Relaxed surfaces of Y15Ge32 (P321)

Miller indices refer to the conventional cell with roughly a = 6.9 Å, c = 25.2 Å. A slab's termination, or an adsorbate's site, needn't be the most stable one. Unless it was free, the lattice is the bulk crystal's, which may come from another functional.

A (21-30) slab (160 Ge and 75 Y atoms), relaxed in r2SCAN with the first 114 atoms held:
235
Lattice="18.1882 0 0 0 25.1792 0 0 0 28.8212" pbc="T T F"
Y 0.846 8.287 11.842
Ge 10.462 2.095 12.171
Ge 6.837 6.315 12.17
Ge 10.467 18.864 12.15
Ge 6.82 23.084 12.157
Ge 11.274 6.315 12.306
Ge 11.27 23.084 12.327
Y 4.789 4.183 12.448
Y 4.657 8.287 12.372
Ge 10.854 11.29 12.443
Ge 10.806 13.89 12.434
Y 4.894 16.892 12.418
Y 4.744 20.996 12.439
Y 4.765 0 12.452
Ge 16.889 2.065 12.457
Ge 16.889 6.219 12.457
Ge 16.889 10.349 12.457
Ge 16.889 14.831 12.457
Ge 16.889 18.96 12.457
Ge 16.889 23.114 12.457
Ge 14.369 6.315 12.896
Ge 14.389 23.084 12.888
Y 8.665 0 13.211
Y 8.657 4.183 13.234
Ge 2.598 6.158 13.207
Y 8.788 8.287 13.158
Ge 2.598 10.338 13.207
Ge 14.698 11.29 13.19
Ge 14.714 13.89 13.237
Ge 2.598 14.966 13.207
Y 8.687 20.996 13.199
Ge 2.598 23.091 13.207
Y 8.63 16.892 13.34
Ge 14.658 2.095 13.666
Ge 14.638 18.864 13.672
Ge 0.863 2.095 13.785
Ge 0.878 18.864 13.8
Y 12.538 4.183 13.94
Y 12.459 16.892 13.864
Y 12.554 0 13.959
Ge 6.496 2.088 13.957
Ge 6.496 10.213 13.957
Ge 0.431 11.29 13.988
Ge 0.463 13.89 13.951
Ge 6.496 14.842 13.957
Ge 6.496 19.021 13.957
Y 12.553 20.996 13.984
Y 12.538 8.287 14.092
Ge 3.967 2.095 14.421
Ge 0.341 6.315 14.421
Ge 3.971 18.864 14.401
Ge 0.324 23.084 14.407
Ge 4.778 6.315 14.556
Y 16.35 8.287 14.622
Ge 4.775 23.084 14.577
Y 16.457 0 14.702
Ge 10.393 2.065 14.707
Y 16.481 4.183 14.698
Ge 10.393 6.219 14.707
Ge 10.393 10.349 14.707
Ge 4.358 11.29 14.694
Ge 4.31 13.89 14.684
Ge 10.393 14.831 14.707
Y 16.586 16.892 14.668
Ge 10.393 18.96 14.707
Y 16.436 20.996 14.689
Ge 10.393 23.114 14.707
Ge 7.873 6.315 15.146
Ge 7.893 23.084 15.138
Y 2.292 8.287 15.408
Ge 8.202 11.29 15.441
Y 2.191 20.996 15.449
Y 2.169 0 15.461
Y 2.161 4.183 15.484
Ge 14.291 6.158 15.458
Ge 14.291 10.338 15.458
Ge 8.218 13.89 15.487
Ge 14.291 14.966 15.458
Ge 14.291 23.091 15.458
Y 2.134 16.892 15.59
Ge 8.162 2.095 15.916
Ge 8.142 18.864 15.922
Ge 12.555 2.095 16.035
Y 5.963 16.892 16.114
Ge 12.571 18.864 16.05
Y 6.058 0 16.209
Ge 0 2.088 16.208
Y 6.042 4.183 16.191
Ge 0 10.213 16.208
Ge 12.124 11.29 16.238
Ge 12.156 13.89 16.202
Ge 0 14.842 16.208
Ge 0 19.021 16.208
Y 6.057 20.996 16.234
Y 6.042 8.287 16.342
Ge 15.659 2.095 16.672
Ge 12.033 6.315 16.671
Ge 15.664 18.864 16.651
Ge 12.016 23.084 16.658
Ge 16.47 6.315 16.806
Ge 16.467 23.084 16.827
Y 9.985 4.183 16.948
Y 9.854 8.287 16.873
Ge 16.051 11.29 16.944
Ge 16.003 13.89 16.935
Y 10.091 16.892 16.918
Y 9.94 20.996 16.94
Y 9.961 0 16.953
Ge 3.897 2.065 16.958
Ge 3.897 6.219 16.958
Ge 3.897 10.349 16.958
Ge 3.897 14.831 16.958
Ge 3.897 18.96 16.958
Ge 3.897 23.114 16.958
Ge 5.571 6.338 7.826
Ge 5.457 23.065 7.801
Ge 5.67 18.815 7.906
Ge 5.784 2.061 7.978
Ge 9.72 6.362 8.644
Ge 9.681 23.007 8.614
Y 3.712 8.396 8.802
Y 3.624 20.879 8.782
Y 3.69 0.162 8.866
Y 3.731 4.026 8.862
Y 3.49 16.935 8.933
Ge 1.447 2.096 9.211
Y 7.383 4.328 9.239
Ge 1.276 15.096 9.202
Y 7.355 24.962 9.232
Ge 13.346 1.87 9.331
Ge 1.387 9.969 9.3
Ge 13.273 18.88 9.326
Ge 1.401 19.038 9.277
Y 7.26 21.116 9.35
Y 7.161 16.735 9.549
Y 7.377 8.208 9.595
Ge 17.278 10.018 9.885
Ge 17.152 15.1 9.923
Ge 17.265 2.141 9.956
Ge 17.233 18.755 9.959
Ge 17.118 23.068 10.048
Ge 17.159 6.337 10.052
Ge 5.271 10.279 10.117
Ge 5.135 14.861 10.111
Y 11.112 0.002 10.156
Y 11.123 4.105 10.161
Ge 5.221 6.171 10.239
Y 11.229 20.966 10.242
Ge 5.193 23.1 10.226
Ge 8.924 2.033 10.271
Y 11.039 8.441 10.318
Ge 5.252 18.987 10.312
Ge 5.532 2.067 10.448
Y 11.445 16.786 10.385
Ge 2.756 6.295 10.63
Ge 2.744 23.096 10.608
Ge 2.997 11.144 10.845
Y 15.238 0.114 10.893
Ge 9.079 10.331 10.886
Ge 2.885 14.063 10.862
Ge 9.123 15.055 10.923
Y 15.227 20.881 10.937
Y 15.243 4.098 10.969
Ge 9.089 6.134 11.015
Y 15.099 16.896 10.988
Ge 9.071 22.954 10.998
Y 15.23 8.439 11.084
Ge 3.006 2.094 11.217
Ge 2.923 18.891 11.343
Ge 7.536 18.915 11.444
Y 0.835 4.201 11.546
Ge 6.944 14.004 11.61
Y 0.811 21.04 11.635
Y 0.83 25.163 11.577
Ge 12.987 2.293 11.689
Ge 12.984 10.179 11.697
Ge 6.922 11.22 11.674
Ge 13.031 14.834 11.663
Y 0.843 16.836 11.659
Ge 12.982 19.077 11.758
Ge 1.406 6.343 17.49
Ge 1.406 23.078 17.481
Y 13.926 4.217 17.726
Ge 7.959 6.145 17.734
Y 13.97 8.372 17.717
Ge 7.735 10.349 17.714
Y 13.961 21.049 17.693
Ge 7.991 23.084 17.724
Y 13.942 25.134 17.719
Ge 1.691 11.177 17.796
Ge 1.708 13.884 17.779
Ge 7.681 14.977 17.752
Y 13.809 16.819 17.833
Ge 1.674 2.097 18.148
Ge 1.666 18.832 18.16
Y 17.703 0.033 18.446
Ge 11.635 2.086 18.425
Y 17.681 4.145 18.418
Y 17.608 16.796 18.407
Ge 11.63 19.038 18.437
Ge 11.628 10.211 18.49
Ge 9.573 13.587 18.451
Ge 11.68 14.847 18.476
Y 17.708 20.955 18.46
Y 17.726 8.41 18.594
Ge 5.609 2.075 18.666
Ge 5.651 6.331 18.73
Ge 5.534 11.182 18.701
Ge 5.514 13.985 18.724
Ge 5.628 18.862 18.651
Ge 5.687 23.102 18.698
Y 3.499 4.242 19.048
Y 3.498 21.052 19.023
Y 3.488 25.107 19.038
Y 3.323 8.392 19.105
Y 3.576 16.669 19.065
Ge 15.677 2.08 19.238
Ge 15.518 6.279 19.196
Ge 15.634 10.369 19.249
Ge 13.52 11.576 19.248
Ge 15.535 14.808 19.239
Ge 15.658 18.915 19.236
Ge 15.525 23.091 19.21
Ge 9.464 11.27 19.292
Ge 17.618 13.662 19.925
Ge 1.389 6.167 20.032
Ge 1.367 15.085 20.002
Ge 1.403 23.087 20.026
Ge 13.401 2.078 20.128
Ge 1.413 10.247 20.075
Ge 13.349 13.877 20.137
Ge 13.391 19.054 20.143
Ge 17.45 11.321 20.791
Ge 17.288 6.155 20.903
Ge 17.307 23.088 20.912

A (11-21) slab (128 Ge and 60 Y atoms), relaxed in r2SCAN with the first 71 atoms held:
188
Lattice="11.907 0 0 5.9535 25.4128 0 0 0 28.7296" pbc="T T F"
Ge 15.879 18.007 11.891
Ge 3.969 5.172 11.975
Ge 11.907 5.232 11.983
Y 6.074 15.97 12.229
Y 13.776 15.972 12.219
Ge 2.374 1.025 12.313
Ge 5.542 1.02 12.35
Y 9.917 15.943 12.426
Ge 7.938 9.19 12.523
Ge 3.969 9.313 12.54
Ge 11.907 9.324 12.542
Ge 7.916 22.19 12.452
Y 5.931 20.03 12.833
Y 9.946 20.03 12.834
Ge 6.364 5.204 12.9
Ge 9.515 5.204 12.895
Y 13.891 20.025 12.873
Ge 9.944 0.928 13.019
Ge 7.938 13.775 13.149
Ge 11.907 13.765 13.148
Ge 3.969 13.898 13.166
Y 5.953 24.174 13.407
Y 9.927 24.173 13.415
Y 13.887 24.173 13.415
Ge 1.981 5.108 13.599
Ge 7.938 17.916 13.715
Ge 11.907 17.856 13.707
Ge 5.978 10.104 13.786
Ge 9.894 10.103 13.793
Ge 13.896 10.097 13.835
Y 3.97 2.901 14.005
Y 7.914 2.907 13.966
Y 11.93 2.907 13.964
Ge 5.929 12.68 14.137
Ge 13.92 12.679 14.144
Ge 9.918 12.673 14.186
Ge 15.876 21.949 14.265
Ge 11.907 21.972 14.268
Y 4.084 6.981 14.461
Y 11.786 6.98 14.471
Ge 5.543 17.638 14.597
Ge 14.299 17.638 14.592
Y 7.943 6.953 14.668
Ge 1.984 0.674 14.83
Ge 5.953 0.652 14.827
Ge 6.365 21.816 15.189
Ge 9.533 21.821 15.152
Ge 9.926 17.542 15.297
Ge 9.922 4.707 15.381
Ge 5.953 4.767 15.389
Y 7.823 15.507 15.625
Y 12.028 15.505 15.634
Ge 8.327 0.56 15.718
Ge 11.495 0.555 15.756
Y 3.964 15.478 15.832
Ge 13.891 8.725 15.929
Ge 9.922 8.848 15.946
Ge 5.953 8.859 15.947
Ge 13.869 21.725 15.858
Y 11.884 19.565 16.238
Y 15.9 19.565 16.24
Ge 3.562 4.739 16.3
Ge 12.318 4.739 16.306
Y 7.937 19.56 16.279
Ge 3.991 0.463 16.424
Ge 5.953 13.3 16.554
Ge 13.891 13.31 16.555
Ge 9.922 13.434 16.572
Y 7.933 23.708 16.821
Y 11.907 23.709 16.813
Y 15.881 23.708 16.821
Ge 5.9 1.905 7.743
Ge 2.101 1.866 7.758
Ge 5.976 18.508 7.873
Ge 13.903 18.544 7.876
Y 4.138 8.102 8.099
Y 11.721 8.094 8.117
Y 7.93 7.969 8.215
Ge 5.999 5.684 8.33
Ge 9.847 5.757 8.34
Ge 9.945 22.734 8.422
Ge 5.857 22.811 8.417
Ge 9.887 18.496 8.776
Ge 7.979 1.46 8.914
Ge 11.911 1.58 8.913
Y 7.864 16.37 8.904
Y 11.994 16.418 8.887
Ge 13.887 9.672 9.018
Y 3.969 16.511 9.005
Ge 5.99 9.869 9.089
Ge 9.873 9.883 9.089
Ge 3.953 1.494 9.329
Y 11.926 20.535 9.327
Y 15.922 20.48 9.296
Y 7.879 20.602 9.3
Ge 12.035 5.645 9.539
Ge 3.816 5.703 9.55
Ge 13.949 22.69 9.517
Ge 5.916 14.367 9.612
Ge 13.916 14.384 9.607
Ge 9.938 14.456 9.682
Y 7.94 24.644 9.812
Y 11.859 24.707 9.906
Y 15.924 24.808 9.924
Ge 7.936 5.603 10.009
Ge 3.936 10.568 10.338
Ge 11.93 10.57 10.332
Ge 5.993 18.422 10.316
Ge 13.88 18.436 10.323
Y 9.945 3.363 10.399
Ge 7.929 10.623 10.425
Y 5.954 3.421 10.503
Y 1.975 3.44 10.588
Ge 3.956 13.319 10.709
Ge 7.943 13.344 10.666
Ge 11.921 13.315 10.654
Ge 5.955 22.471 10.814
Ge 9.885 22.506 10.837
Y 5.857 7.501 11.148
Y 10.011 7.504 11.136
Ge 8.412 18.166 11.124
Y 1.983 7.464 11.175
Ge 11.468 18.136 11.157
Ge 11.955 1.119 11.397
Ge 7.907 1.236 11.425
Ge 15.526 22.293 11.7
Ge 12.227 22.285 11.76
Ge 7.942 9.742 17.131
Ge 5.911 17.385 17.144
Ge 3.95 9.629 17.213
Ge 11.926 9.648 17.183
Ge 13.933 17.464 17.157
Y 6.019 2.389 17.322
Y 1.948 2.39 17.365
Y 9.943 2.411 17.404
Ge 11.883 12.202 17.52
Ge 3.958 12.187 17.558
Ge 7.972 12.272 17.588
Ge 6.011 21.47 17.661
Ge 9.859 21.471 17.663
Y 5.87 6.483 18.01
Y 9.998 6.494 17.976
Ge 11.57 17.131 18.035
Ge 8.289 17.16 18.029
Y 1.994 6.538 18.076
Ge 7.948 0.07 18.231
Ge 11.909 0.166 18.256
Ge 7.956 4.361 18.451
Ge 12.209 21.286 18.584
Ge 15.586 21.305 18.598
Ge 3.987 4.191 18.725
Ge 11.914 4.362 18.808
Ge 15.871 17.041 18.789
Y 6.141 15.005 19.108
Y 13.74 14.994 19.094
Ge 7.93 8.335 19.257
Ge 3.939 8.335 19.408
Ge 11.937 8.362 19.373
Y 9.894 15.057 19.378
Ge 7.918 21.225 19.375
Y 5.907 19.107 19.646
Y 10.004 19.073 19.742
Ge 11.874 25.4 19.685
Y 13.835 19.119 19.755
Ge 7.971 25.357 19.752
Ge 5.938 9.631 19.897
Ge 9.924 9.607 19.918
Ge 15.858 25.403 19.875
Ge 7.953 12.82 20.021
Ge 11.849 12.827 19.962
Ge 4.003 12.947 19.978
Y 10.024 23.191 20.013
Y 5.805 23.143 20.07
Ge 9.853 4.215 20.194
Ge 6.026 4.311 20.18
Ge 13.912 11.555 20.2
Y 13.883 23.105 20.212
Ge 2.018 4.273 20.285
Y 3.997 1.923 20.4
Y 7.886 2.035 20.429
Y 11.923 2.013 20.519
Ge 12 16.924 20.503
Ge 7.836 17.013 20.5
Ge 13.889 9.151 20.796
Ge 5.939 11.763 21.11
Ge 15.958 20.994 21.068
Ge 11.8 21.12 21.054
Ge 9.919 11.725 21.154
